Relaxed structures from a DFT study of the intrinsic stacking fault on (111) in a random zinc-blende Zn0.667Mg0.333Se alloy

They can include metastable forms and reference structures, such as a clean host or a free molecule. Learned potentials proposed many of the starting structures, and made any amorphous part.

The alloy (Mg24Se72Zn48), relaxed in r2SCAN:
144
Lattice="12.2212 -7.0559 0 0 14.1119 0 -2.0369 1.176 19.964" pbc="T T T"
Mg 8.196 -4.648 0.372
Zn 2.05 -1.134 0.449
Zn 6.121 -1.121 0.409
Zn 4.085 2.324 0.41
Zn 0.04 2.411 0.401
Mg 6.072 5.81 0.416
Mg 10.22 5.853 0.406
Zn 10.192 -1.156 0.464
Zn 8.13 2.272 0.467
Zn 2.002 5.878 0.474
Zn -0.041 9.387 0.501
Mg 4.007 9.429 0.453
Se 8.229 -4.687 2.935
Se 2.123 -1.202 2.912
Se 6.142 -1.109 2.879
Se 10.163 -1.15 2.934
Se 4.118 2.321 2.883
Se 8.125 2.328 2.94
Se -0.059 2.415 2.862
Se 2.007 5.986 2.935
Se 6.03 5.808 2.976
Se 10.176 5.765 2.957
Se -0.021 9.41 2.965
Se 4.037 9.363 3.008
Mg 0.004 0.005 3.727
Zn 4.126 0.007 3.71
Mg 2.041 3.57 3.74
Zn 2.027 10.574 3.733
Mg 6.138 -3.508 3.779
Zn 10.192 -3.472 3.77
Zn 8.144 0.011 3.766
Zn 6.101 3.478 3.777
Zn 10.15 3.454 3.772
Zn 4.062 7.033 3.797
Mg 8.128 7.02 3.804
Zn -0.046 7.077 3.755
Se 10.194 -3.502 6.246
Se 4.136 0.038 6.175
Se 8.117 -0.038 6.237
Se 6.087 3.505 6.249
Se 10.081 3.451 6.236
Se -0.099 7.045 6.22
Se 2.029 10.603 6.185
Se 6.204 -3.576 6.334
Se -0.07 0.081 6.277
Se 2.019 3.638 6.3
Se 4.176 7.014 6.257
Se 8.145 7.019 6.365
Zn 6.13 1.174 7.05
Mg 2.048 8.195 7.036
Zn 10.131 -5.828 7.076
Zn 8.188 -2.355 7.107
Mg 4.108 -2.346 7.115
Zn 10.107 1.132 7.071
Mg 2.061 1.216 7.111
Zn 4.089 4.702 7.088
Zn 8.105 4.651 7.082
Zn -0.035 4.75 7.091
Zn 6.149 8.217 7.145
Mg -0.061 11.768 7.065
Se 10.115 -5.803 9.524
Se 6.094 1.144 9.522
Se 10.12 1.137 9.544
Se 8.138 4.596 9.541
Se 8.156 -2.328 9.577
Se 4.019 4.653 9.552
Se -0.009 4.814 9.559
Se 2.136 8.2 9.589
Se 6.116 8.299 9.609
Se 0.066 11.78 9.616
Se 4.081 -2.355 9.687
Se 2.099 1.126 9.665
Zn 8.137 -4.65 10.401
Zn 6.129 -1.17 10.383
Zn 10.161 -1.164 10.411
Zn 4.11 2.334 10.38
Zn 8.102 2.28 10.368
Mg -0.003 2.395 10.412
Zn 2.054 5.886 10.392
Mg 6.1 5.864 10.43
Mg 10.168 5.908 10.402
Mg 0.024 9.359 10.426
Zn 4.092 9.412 10.455
Zn 2.061 12.919 10.485
Se 6.174 -1.155 12.836
Se 8.094 2.31 12.84
Se 4.133 2.404 12.835
Se 8.214 -4.715 12.875
Se 10.189 -1.18 12.889
Se 2.061 5.937 12.863
Se 4.039 9.364 12.917
Se 1.959 12.9 12.939
Se -0.048 2.348 12.962
Se 6.152 5.887 12.998
Se 10.17 5.953 12.962
Se 0.052 9.347 12.976
Mg 4.083 0.011 13.725
Zn 8.158 -0.003 13.693
Zn 6.126 3.519 13.718
Mg 10.171 3.517 13.727
Zn 0.01 7.004 13.711
Zn 4.093 7.036 13.741
Zn 2.047 10.563 13.744
Mg 6.131 -3.534 13.751
Zn 10.18 -3.511 13.751
Zn -0.024 0.026 13.768
Mg 2.05 3.552 13.763
Zn 8.165 7.107 13.775
Se 10.18 -3.482 16.227
Se 8.053 -0.038 16.166
Se 0.008 0.116 16.228
Se 6.054 3.447 16.184
Se -0.002 6.947 16.169
Se 4.176 6.977 16.21
Se 8.186 7.158 16.241
Se 2.119 10.621 16.207
Se 6.113 -3.509 16.318
Se 4.047 0.015 16.294
Se 2.038 3.529 16.321
Se 10.182 3.509 16.254
Zn 8.157 -2.331 17.049
Mg 2.067 8.187 17.015
Zn 6.13 8.246 17.045
Zn 10.214 -5.794 17.063
Zn 4.094 -2.309 17.09
Zn 6.082 1.147 17.073
Mg 10.155 1.106 17.084
Zn 2.04 1.201 17.109
Zn 4.095 4.645 17.062
Zn -0.001 4.676 17.099
Mg 8.102 4.712 17.066
Mg 0.015 11.814 17.075
Se 4.043 -2.264 19.548
Se 8.258 -2.265 19.51
Se -1.959 1.258 19.542
Se 4.096 4.574 19.529
Se 6.097 8.223 19.502
Se 6.134 1.147 19.552
Se 2.035 1.172 19.572
Se 8.11 4.591 19.618
Se 0.039 4.725 19.58
Se 1.947 8.199 19.564
Se -0.127 11.826 19.631
Se 10.179 1.179 19.653

The alloy (Mg24Se72Zn48), relaxed in r2SCAN:
144
Lattice="12.2212 -7.0559 0 0 14.1119 0 0 -2.352 19.96" pbc="T T T"
Zn 8.155 -4.65 0.404
Zn 6.127 -1.21 0.421
Zn 2.072 -1.095 0.437
Mg 8.092 2.276 0.423
Zn 0.019 2.379 0.438
Zn 4.043 2.372 0.416
Mg 6.046 5.902 0.427
Mg 10.23 5.962 0.412
Mg 0.027 9.362 0.433
Zn 10.165 -1.258 0.468
Zn 2.001 5.845 0.486
Zn 4.103 9.434 0.478
Se 12.207 -4.67 2.914
Se 8.183 -4.637 2.875
Se 6.155 -1.211 2.892
Se 10.161 -1.198 2.94
Se 1.978 -1.099 2.891
Se 4.043 2.472 2.891
Se 4.174 9.37 2.933
Se 12.212 2.229 2.982
Se 8.055 2.275 2.981
Se 6.077 5.832 2.987
Se 2.018 5.878 2.952
Se 10.268 5.91 2.965
Zn 6.172 -3.523 3.721
Mg 4.085 0.064 3.731
Zn 1.996 3.548 3.746
Zn 4.067 7.031 3.732
Mg 2.046 10.589 3.72
Zn 10.187 -3.516 3.757
Zn 8.137 -0.052 3.785
Zn 12.19 -0.083 3.778
Zn 0.01 0.074 3.784
Zn 6.089 3.507 3.79
Mg 10.158 3.49 3.799
Mg 8.166 7.079 3.784
Se 10.157 -3.568 6.231
Se 6.178 -3.489 6.183
Se 12.121 -0.083 6.24
Se 1.939 3.514 6.212
Se 4.066 7.067 6.183
Se 0.01 0.029 6.256
Se 8.128 -0.024 6.255
Se 4.061 0.118 6.293
Se 6.21 3.486 6.25
Se 8.237 7.008 6.337
Se 1.971 10.666 6.274
Se 10.181 3.488 6.363
Mg 4.082 4.663 7.037
Zn 10.222 -5.882 7.107
Zn 8.174 -2.353 7.055
Zn 12.146 -2.401 7.071
Mg 4.1 -2.305 7.106
Zn 10.147 1.123 7.087
Zn 2.006 1.223 7.091
Zn 6.13 1.176 7.089
Zn 8.185 4.685 7.14
Zn 12.17 4.753 7.071
Mg 1.978 8.241 7.062
Mg 6.141 8.236 7.115
Se 8.137 -2.38 9.527
Se 12.156 -2.39 9.545
Se 10.176 1.069 9.548
Se 12.152 4.776 9.521
Se 10.192 -5.854 9.575
Se 6.058 1.126 9.553
Se 2.031 1.287 9.559
Se 4.168 4.672 9.589
Se 8.152 4.767 9.604
Se 2.101 8.255 9.614
Se 4.137 -2.397 9.661
Se 6.115 8.231 9.685
Zn 8.164 -4.696 10.379
Zn 12.2 -4.691 10.408
Zn 6.149 -1.194 10.382
Zn 10.143 -1.245 10.382
Mg 2.032 -1.133 10.409
Mg 8.137 2.335 10.435
Zn 4.093 2.358 10.393
Mg 12.205 2.38 10.413
Mg 2.058 5.834 10.428
Zn 6.128 5.884 10.445
Zn 10.173 5.933 10.389
Zn 4.097 9.395 10.479
Se 8.207 -4.681 12.83
Se 6.173 -1.13 12.84
Se 10.137 -1.218 12.859
Se 0.011 2.35 12.884
Se 4.105 2.406 12.862
Se 6.076 5.835 12.904
Se 10.25 5.869 12.862
Se 3.993 9.37 12.932
Se 1.982 -1.184 12.96
Se 8.184 2.354 13.005
Se 12.205 2.419 12.976
Se 2.085 5.82 12.978
Zn 12.211 -7.035 13.742
Mg 6.113 -3.524 13.729
Zn 10.196 -3.542 13.688
Zn 8.161 -0.014 13.734
Zn 2.057 3.475 13.706
Zn 6.13 3.515 13.746
Zn 4.087 7.032 13.731
Mg 8.167 7.05 13.733
Mg 4.083 0.017 13.754
Mg 12.213 -0.011 13.762
Zn 10.195 3.584 13.77
Zn 2.014 10.608 13.771
Se 12.202 -7 16.217
Se 10.086 -3.592 16.159
Se 8.08 -0.086 16.204
Se 2.055 3.417 16.164
Se 6.209 3.472 16.217
Se 10.209 3.652 16.233
Se 4.165 7.087 16.189
Se 2.05 10.701 16.232
Se 6.067 -3.533 16.3
Se 4.063 -0.007 16.311
Se 0.013 7.04 16.301
Se 8.142 7.078 16.296
Zn 6.105 1.139 17.041
Mg 10.133 1.211 17.05
Mg 4.1 4.677 17.045
Zn 0.028 11.855 17.034
Zn 10.17 -5.883 17.075
Mg 12.193 -2.455 17.057
Zn 8.112 -2.415 17.053
Zn 4.078 -2.324 17.13
Zn 2.025 1.143 17.085
Zn 8.162 4.746 17.063
Mg 2.096 8.291 17.093
Zn 6.131 8.25 17.099
Se 8.165 -2.486 19.52
Se 0.107 -2.266 19.502
Se 6.037 1.151 19.498
Se 8.12 4.793 19.526
Se 10.204 -5.905 19.55
Se 12.188 -2.482 19.611
Se 4.115 -2.331 19.6
Se 2.029 1.186 19.562
Se 10.161 1.186 19.593
Se 3.94 4.766 19.605
Se 6.106 8.227 19.566
Se 2.119 8.312 19.654

The alloy (Mg24Se72Zn48), relaxed in r2SCAN:
144
Lattice="12.2212 -7.0559 0 0 14.1119 0 2.0369 1.176 19.9668" pbc="T T T"
Zn 6.141 -1.151 0.417
Zn 10.181 -1.127 0.439
Zn 8.15 2.309 0.448
Mg 0.045 2.411 0.386
Zn 4.12 2.414 0.391
Mg 10.145 5.831 0.416
Zn 6.083 5.884 0.448
Mg 8.085 9.429 0.385
Mg 2.059 12.904 0.41
Zn 12.212 2.277 0.5
Zn 2.059 5.89 0.484
Zn 4.042 9.388 0.493
Se 12.302 -4.688 2.945
Se 6.204 -1.215 2.887
Se 10.208 -1.116 2.902
Se 8.183 2.31 2.911
Se 4.018 2.415 2.856
Se 6.089 5.989 2.914
Se 12.207 2.329 2.966
Se 10.103 5.814 2.976
Se 2.027 5.9 2.95
Se 4.06 9.41 2.957
Se 8.111 9.359 2.955
Se 2.025 12.819 2.961
Mg 4.085 0 3.709
Zn 8.189 -0.005 3.727
Mg 6.11 3.578 3.74
Zn 6.112 10.568 3.718
Mg 10.2 -3.521 3.777
Zn 12.222 0.004 3.769
Zn 10.174 3.481 3.778
Zn 2.05 3.577 3.777
Zn 8.136 7.042 3.785
Mg 12.201 7.019 3.813
Zn 4.04 7.077 3.754
Zn 2.014 10.511 3.781
Se 8.205 0.036 6.188
Se 12.191 -0.041 6.241
Se 3.979 7.046 6.22
Se 8.252 7.017 6.246
Se 1.943 10.507 6.243
Se 6.112 10.601 6.17
Se 10.277 -3.58 6.332
Se 4.009 0.082 6.263
Se 10.163 3.506 6.251
Se 2.048 3.551 6.251
Se 6.092 3.644 6.3
Se 12.223 7.016 6.371
Mg 6.125 8.196 7.03
Zn 12.261 -2.358 7.107
Mg 8.184 -2.349 7.118
Zn 1.992 1.225 7.078
Mg 6.131 1.222 7.114
Zn 10.204 1.175 7.051
Zn 12.184 4.648 7.086
Zn 8.164 4.705 7.084
Zn 4.038 4.751 7.094
Zn 1.961 8.185 7.071
Zn 10.225 8.214 7.144
Mg 4.025 11.771 7.057
Se 10.166 1.144 9.523
Se 1.971 1.253 9.527
Se 12.214 4.595 9.545
Se 8.09 4.653 9.548
Se 1.968 8.192 9.545
Se 12.228 -2.328 9.577
Se 4.061 4.812 9.563
Se 6.21 8.201 9.582
Se 10.191 8.297 9.606
Se 4.142 11.785 9.608
Se 8.153 -2.354 9.689
Se 6.168 1.131 9.669
Zn 12.211 -4.65 10.399
Zn 10.202 -1.17 10.385
Zn 8.183 2.335 10.38
Zn 12.172 2.281 10.374
Mg 4.068 2.397 10.429
Zn 2.012 5.893 10.415
Zn 6.125 5.887 10.386
Mg 10.171 5.862 10.425
Mg 4.097 9.361 10.412
Zn 8.167 9.412 10.448
Mg 2.024 12.965 10.404
Zn 6.134 -1.189 10.486
Se 10.249 -1.156 12.838
Se 12.162 2.313 12.847
Se 8.209 2.4 12.837
Se 12.287 -4.711 12.873
Se 6.033 -1.212 12.94
Se 2.044 5.881 12.894
Se 6.131 5.937 12.855
Se 8.116 9.363 12.906
Se 4.026 2.349 12.983
Se 10.217 5.884 12.991
Se 4.122 9.354 12.959
Se 2.026 13.016 12.966
Mg 8.157 0.007 13.729
Zn 12.231 -0.002 13.697
Zn 10.193 3.523 13.732
Zn 4.09 7.018 13.704
Zn 8.159 7.037 13.732
Mg 2.021 10.577 13.72
Zn 6.123 10.556 13.726
Mg 10.202 -3.535 13.755
Zn 4.055 0.024 13.787
Zn 2.027 3.552 13.757
Mg 6.132 3.555 13.765
Zn 12.228 7.106 13.76
Se 12.123 -0.036 16.17
Se 10.113 3.459 16.201
Se 2.021 3.584 16.236
Se 4.088 6.972 16.162
Se 8.23 6.986 16.199
Se 12.231 7.156 16.221
Se 2.029 10.567 16.246
Se 6.194 10.602 16.183
Se 10.167 -3.513 16.324
Se 8.121 0.003 16.299
Se 4.09 0.108 16.254
Se 6.134 3.538 16.323
Zn 2.038 1.25 17.025
Zn 10.176 8.239 17.044
Zn 8.139 -2.324 17.099
Zn 12.2 -2.329 17.063
Zn 6.134 1.213 17.119
Zn 10.15 1.151 17.071
Zn 4.088 4.694 17.055
Zn 8.169 4.685 17.099
Mg 12.175 4.716 17.063
Mg 2.011 8.163 17.075
Mg 6.15 8.198 17.066
Mg 4.104 11.779 17.068
Se 12.206 -2.252 19.526
Se 2.025 1.183 19.487
Se 10.194 1.174 19.548
Se 4.178 4.784 19.517
Se 10.098 8.192 19.5
Se 8.014 -2.293 19.559
Se 6.186 1.244 19.582
Se 12.23 4.577 19.615
Se 8.201 4.722 19.581
Se 2.058 8.195 19.643
Se 6.103 8.238 19.64
Se 4.045 11.642 19.622

The alloy (Mg24Se72Zn48), relaxed in r2SCAN:
144
Lattice="12.2212 -7.0559 0 0 14.1119 0 0 -2.352 19.9623" pbc="T T T"
Mg 10.222 -5.818 0.386
Zn 4.132 -2.334 0.441
Zn 8.16 -2.289 0.416
Zn 2.039 1.204 0.403
Zn 6.11 1.164 0.399
Mg 8.096 4.658 0.414
Mg 6.074 8.252 0.426
Mg 0.049 11.764 0.434
Zn 12.217 -2.339 0.45
Zn 10.177 1.109 0.455
Zn 4.018 4.641 0.452
Zn 2.028 8.166 0.488
Se 4.163 -2.357 2.898
Se 8.172 -2.356 2.9
Se 12.206 -2.379 2.917
Se 10.19 1.078 2.917
Se 1.979 1.23 2.875
Se 6.208 1.205 2.87
Se 4.06 4.653 2.937
Se 1.997 8.126 2.946
Se 10.226 -5.814 2.953
Se 8.067 4.695 2.953
Se 12.198 4.823 2.976
Se 6.036 8.269 2.981
Zn 6.158 -3.505 3.745
Mg 4.092 0.06 3.731
Zn 1.996 3.531 3.743
Zn 4.049 7.005 3.728
Mg 2.044 10.582 3.727
Zn 10.187 -3.503 3.774
Zn 12.188 -0.08 3.756
Zn 8.159 -0.034 3.752
Zn 0.002 0.089 3.8
Zn 6.104 3.496 3.763
Mg 10.158 3.5 3.781
Mg 8.145 7.086 3.811
Se 6.181 -3.474 6.204
Se 10.152 -3.549 6.248
Se 12.12 -0.075 6.224
Se 8.125 -0.011 6.232
Se 1.93 3.516 6.212
Se 6.22 3.477 6.229
Se 4.08 7.046 6.181
Se 0.007 0.033 6.27
Se 4.049 0.128 6.294
Se 10.188 3.483 6.349
Se 1.968 10.654 6.28
Se 8.251 7.002 6.356
Mg 4.089 4.643 7.024
Mg 1.99 8.225 7.049
Zn 10.225 -5.866 7.119
Zn 12.147 -2.387 7.076
Mg 4.092 -2.299 7.1
Zn 8.173 -2.331 7.066
Zn 10.146 1.123 7.078
Zn 1.999 1.23 7.104
Zn 6.126 1.174 7.085
Zn 8.19 4.674 7.137
Zn 12.17 4.751 7.071
Mg 6.148 8.237 7.102
Se 8.134 -2.373 9.533
Se 12.159 -2.385 9.549
Se 6.055 1.125 9.547
Se 10.177 1.068 9.536
Se 12.151 4.778 9.519
Se 10.191 -5.849 9.584
Se 2.027 1.288 9.569
Se 4.174 4.666 9.579
Se 8.154 4.764 9.599
Se 2.107 8.249 9.604
Se 4.132 -2.397 9.66
Se 6.117 8.231 9.678
Zn 8.16 -4.693 10.382
Zn 12.197 -4.685 10.415
Zn 6.141 -1.192 10.383
Zn 10.142 -1.24 10.381
Mg 2.029 -1.135 10.415
Mg 8.137 2.332 10.423
Zn 4.092 2.358 10.394
Mg 12.211 2.378 10.395
Mg 2.068 5.832 10.425
Zn 6.131 5.884 10.438
Zn 10.172 5.933 10.388
Zn 4.099 9.393 10.476
Se 8.207 -4.675 12.835
Se 6.167 -1.122 12.839
Se 10.131 -1.206 12.855
Se 0.004 2.356 12.891
Se 4.098 2.407 12.864
Se 6.08 5.835 12.899
Se 10.249 5.869 12.86
Se 3.999 9.368 12.933
Se 1.98 -1.185 12.967
Se 8.183 2.358 12.989
Se 12.21 2.424 12.956
Se 2.092 5.821 12.976
Zn 12.207 -7.033 13.743
Mg 6.114 -3.515 13.729
Zn 10.191 -3.525 13.692
Zn 8.155 -0.002 13.731
Mg 12.216 -0.005 13.74
Zn 2.051 3.48 13.711
Zn 6.128 3.513 13.736
Zn 4.095 7.029 13.738
Mg 8.168 7.052 13.735
Mg 4.078 0.02 13.762
Zn 10.197 3.578 13.755
Zn 2.018 10.601 13.769
Se 12.193 -7.004 16.218
Se 10.082 -3.556 16.164
Se 8.07 -0.061 16.2
Se 2.038 3.418 16.17
Se 6.206 3.461 16.203
Se 10.21 3.626 16.215
Se 4.187 7.071 16.2
Se 2.051 10.676 16.231
Se 6.076 -3.511 16.301
Se 4.053 -0.01 16.321
Se 0.017 7.049 16.272
Se 8.15 7.073 16.3
Mg 4.102 4.648 17.043
Zn 8.166 4.723 17.033
Zn 0.021 11.837 17.004
Zn 10.168 -5.851 17.052
Zn 8.109 -2.371 17.064
Mg 12.194 -2.421 17.065
Zn 4.069 -2.332 17.126
Zn 2.015 1.141 17.084
Zn 6.09 1.141 17.055
Mg 10.141 1.19 17.056
Mg 2.106 8.258 17.088
Zn 6.147 8.273 17.084
Se 6.145 -5.792 19.542
Se 10.185 -5.751 19.514
Se 0.077 -2.314 19.463
Se 8.143 -2.329 19.537
Se 6.003 1.122 19.518
Se 8.15 4.703 19.489
Se 4.065 -2.351 19.593
Se 10.194 1.083 19.606
Se 1.992 1.178 19.557
Se 4 4.617 19.607
Se -0.001 4.69 19.629
Se 2.154 8.157 19.65

The alloy (Mg24Se72Zn48), relaxed in r2SCAN:
144
Lattice="12.2212 -7.0559 0 0 14.1119 0 2.0369 1.176 19.9671" pbc="T T T"
Mg 10.191 -5.836 0.355
Zn 8.138 -2.277 0.397
Zn 12.235 -2.316 0.442
Zn 2.049 1.219 0.393
Zn 6.107 1.157 0.387
Zn 3.999 4.674 0.414
Mg 8.121 4.671 0.437
Mg 0.05 11.726 0.444
Zn 10.183 1.142 0.462
Zn 2.028 8.198 0.481
Mg 6.082 8.239 0.462
Zn 4.099 11.755 0.454
Se 8.074 -2.314 2.87
Se 12.265 -2.301 2.904
Se 6.19 1.163 2.854
Se 10.202 1.163 2.934
Se 2.009 1.277 2.858
Se 4.016 4.744 2.884
Se 2.025 8.208 2.944
Se 10.111 8.208 2.91
Se 4.046 11.659 2.92
Se 12.236 4.616 2.999
Se 8.236 4.731 2.987
Se 6.106 8.189 3.035
Mg 4.07 0.002 3.688
Zn 8.178 0 3.714
Zn 6.102 10.568 3.724
Mg 10.17 -3.506 3.753
Zn 12.226 0.004 3.763
Zn 10.203 3.485 3.804
Zn 2.032 3.583 3.752
Mg 6.113 3.559 3.76
Zn 4.028 7.046 3.768
Zn 8.163 7.039 3.817
Mg 12.205 7.05 3.788
Zn 2.026 10.51 3.783
Se 8.21 0.043 6.181
Se 12.191 -0.033 6.24
Se 3.996 0.078 6.247
Se 2.038 3.55 6.234
Se 3.967 7.034 6.233
Se 1.954 10.505 6.247
Se 6.132 10.599 6.176
Se 10.286 -3.581 6.312
Se 10.17 3.506 6.273
Se 6.084 3.646 6.318
Se 8.272 7.011 6.271
Se 12.23 7.018 6.353
Mg 6.127 8.187 7.014
Mg 4.039 11.769 7.047
Zn 12.26 -2.351 7.101
Mg 8.201 -2.343 7.109
Zn 1.989 1.228 7.072
Mg 6.124 1.213 7.097
Zn 10.206 1.176 7.064
Zn 4.024 4.742 7.104
Zn 8.164 4.697 7.099
Zn 12.196 4.653 7.085
Zn 1.96 8.187 7.084
Zn 10.241 8.219 7.145
Se 10.167 1.146 9.533
Se 1.974 1.254 9.519
Se 12.219 4.6 9.543
Se 12.228 -2.326 9.571
Se 8.09 4.652 9.56
Se 4.057 4.812 9.57
Se 1.969 8.197 9.555
Se 6.211 8.197 9.573
Se 10.199 8.299 9.603
Se 4.149 11.783 9.601
Se 8.16 -2.355 9.681
Se 6.17 1.127 9.656
Zn 12.217 -4.647 10.392
Zn 10.203 -1.17 10.387
Zn 8.177 2.332 10.385
Zn 12.173 2.287 10.379
Mg 4.072 2.394 10.421
Zn 2.008 5.895 10.417
Zn 6.123 5.888 10.391
Mg 10.176 5.864 10.423
Mg 4.104 9.362 10.417
Zn 8.168 9.409 10.438
Mg 2.032 12.965 10.395
Zn 6.141 -1.191 10.479
Se 10.245 -1.151 12.84
Se 8.2 2.4 12.842
Se 12.286 -4.713 12.863
Se 6.037 -1.214 12.934
Se 12.161 2.318 12.853
Se 2.037 5.88 12.894
Se 6.129 5.933 12.861
Se 8.119 9.36 12.898
Se 4.019 2.347 12.973
Se 10.219 5.886 12.989
Se 4.129 9.35 12.967
Se 2.027 13.01 12.956
Mg 10.204 -3.533 13.743
Mg 8.153 0.009 13.74
Zn 12.227 0.001 13.697
Zn 10.186 3.526 13.729
Zn 4.084 7.01 13.708
Zn 8.16 7.036 13.731
Mg 2.028 10.576 13.726
Zn 6.133 10.557 13.728
Zn 4.055 0.022 13.77
Zn 2.021 3.549 13.752
Mg 6.119 3.549 13.772
Zn 12.235 7.107 13.755
Se 12.122 -0.028 16.17
Se 4.087 0.102 16.231
Se 10.101 3.47 16.198
Se 2.005 3.575 16.228
Se 4.074 6.952 16.167
Se 8.234 6.986 16.197
Se 12.246 7.162 16.215
Se 6.226 10.604 16.187
Se 10.186 -3.505 16.309
Se 8.118 0.014 16.314
Se 6.097 3.518 16.333
Se 2.048 10.578 16.255
Zn 2.057 1.249 17.027
Mg 12.175 4.722 17.039
Mg 6.138 8.188 17.036
Zn 10.191 8.249 17.019
Zn 8.178 -2.315 17.1
Zn 12.206 -2.32 17.069
Zn 6.108 1.191 17.134
Zn 10.152 1.163 17.066
Zn 4.051 4.671 17.069
Zn 8.132 4.675 17.076
Mg 2.01 8.171 17.068
Mg 4.139 11.788 17.057
Se 12.223 -2.217 19.536
Se 2.115 1.199 19.494
Se 10.191 1.214 19.538
Se 4.026 4.712 19.537
Se 8.047 4.663 19.545
Se 10.163 8.221 19.47
Se 8.164 -2.275 19.561
Se 6.1 1.162 19.603
Se 12.226 4.621 19.583
Se 2.036 8.24 19.633
Se 6.036 8.177 19.597
Se 4.182 11.689 19.609

The alloy (Mg24Se72Zn48), relaxed in r2SCAN:
144
Lattice="12.2212 -7.0559 0 0 14.1119 0 -2.0369 1.176 19.9639" pbc="T T T"
Mg 10.202 -5.808 0.372
Zn 4.102 -2.323 0.448
Zn 8.17 -2.267 0.4
Zn 2.076 1.192 0.393
Zn 6.099 1.161 0.413
Mg 8.107 4.646 0.445
Zn -0.014 4.738 0.441
Zn 4.038 4.662 0.416
Mg 6.068 8.241 0.395
Zn 10.174 1.142 0.459
Zn 2.035 8.188 0.51
Mg 0.049 11.723 0.454
Se 10.157 -5.772 2.931
Se 4.005 -2.314 2.908
Se 8.196 -2.284 2.874
Se 2.11 1.158 2.86
Se 6.133 1.168 2.897
Se 10.165 1.155 2.928
Se 4.165 4.717 2.884
Se -0.054 4.75 2.902
Se 6.043 8.211 2.938
Se 8.153 4.615 2.999
Se 2.03 8.189 2.98
Se -0.041 11.666 3.011
Mg -0.001 0.013 3.747
Zn 4.114 0.013 3.711
Mg 2.054 3.563 3.737
Zn 2.031 10.551 3.736
Mg 6.115 -3.496 3.757
Zn 10.172 -3.451 3.768
Zn 8.148 0.011 3.755
Zn 10.154 3.443 3.802
Zn 6.116 3.484 3.777
Zn 4.08 7.016 3.763
Mg 8.129 7.042 3.813
Zn -0.045 7.059 3.752
Se 10.183 -3.497 6.247
Se 4.138 0.046 6.178
Se 8.114 -0.032 6.233
Se -0.105 7.043 6.22
Se 4.192 6.999 6.23
Se 2.065 10.581 6.187
Se 6.217 -3.581 6.315
Se -0.072 0.081 6.294
Se 10.088 3.444 6.262
Se 6.084 3.507 6.251
Se 2.013 3.65 6.299
Se 8.155 7.014 6.371
Mg 2.06 8.172 7.019
Mg -0.034 11.755 7.045
Zn 10.132 -5.821 7.084
Mg 4.13 -2.344 7.104
Zn 8.184 -2.345 7.109
Zn 10.105 1.125 7.085
Mg 2.062 1.225 7.104
Zn 6.131 1.181 7.058
Zn 8.107 4.647 7.089
Zn 4.086 4.7 7.092
Zn -0.045 4.75 7.095
Zn 6.153 8.213 7.132
Se 10.114 -5.801 9.529
Se 6.094 1.148 9.527
Se 8.137 4.597 9.546
Se 8.151 -2.325 9.576
Se 10.117 1.135 9.555
Se 4.015 4.654 9.553
Se -0.015 4.812 9.563
Se 2.136 8.194 9.575
Se 6.115 8.299 9.595
Se 0.072 11.777 9.602
Se 4.083 -2.353 9.678
Se 2.097 1.13 9.662
Zn 8.133 -4.649 10.393
Zn 6.126 -1.168 10.385
Zn 10.157 -1.166 10.417
Zn 4.106 2.335 10.382
Zn 8.1 2.284 10.378
Mg -0.004 2.394 10.419
Zn 2.049 5.886 10.392
Mg 6.097 5.867 10.423
Mg 10.175 5.905 10.393
Mg 0.029 9.358 10.42
Zn 4.091 9.412 10.437
Zn 2.062 12.92 10.477
Se 6.174 -1.152 12.837
Se 4.129 2.404 12.838
Se 8.21 -4.713 12.865
Se 10.186 -1.179 12.894
Se 8.093 2.318 12.851
Se 2.057 5.934 12.862
Se 4.043 9.361 12.897
Se 1.962 12.897 12.933
Se -0.055 2.343 12.971
Se 6.146 5.888 12.989
Se 10.174 5.951 12.955
Se 0.057 9.347 12.973
Mg 6.128 -3.534 13.744
Mg 4.081 0.01 13.727
Zn 8.155 0.003 13.695
Zn 6.118 3.526 13.723
Mg 10.179 3.52 13.731
Zn 0.009 7.005 13.71
Zn 4.089 7.038 13.734
Zn 2.059 10.559 13.733
Zn 10.171 -3.511 13.754
Zn -0.022 0.018 13.772
Mg 2.043 3.55 13.765
Zn 8.163 7.107 13.756
Se 10.156 -3.484 16.231
Se 8.047 -0.022 16.167
Se 0.011 0.098 16.235
Se 6.032 3.47 16.191
Se -0.009 6.944 16.17
Se 4.163 6.989 16.201
Se 8.176 7.161 16.216
Se 2.153 10.607 16.194
Se 6.107 -3.511 16.31
Se 4.047 0.016 16.298
Se 2.016 3.525 16.324
Se 10.199 3.522 16.262
Zn 10.205 -5.809 17.036
Zn 8.13 -2.32 17.044
Mg 8.103 4.722 17.04
Mg 2.055 8.183 17.023
Zn 6.126 8.244 17.032
Zn 4.106 -2.306 17.101
Mg 10.156 1.116 17.077
Zn 2.04 1.196 17.109
Zn 6.074 1.166 17.065
Zn -0.024 4.67 17.094
Zn 4.059 4.669 17.057
Mg 0.066 11.786 17.075
Se 8.149 -2.215 19.502
Se -1.957 1.201 19.506
Se 6.108 1.221 19.539
Se 3.981 4.647 19.521
Se 6.11 8.212 19.488
Se 4.1 -2.251 19.564
Se 2.043 1.171 19.569
Se 10.184 1.188 19.644
Se 8.154 4.623 19.584
Se -0.044 4.709 19.571
Se 1.947 8.16 19.58
Se 0.116 11.684 19.632
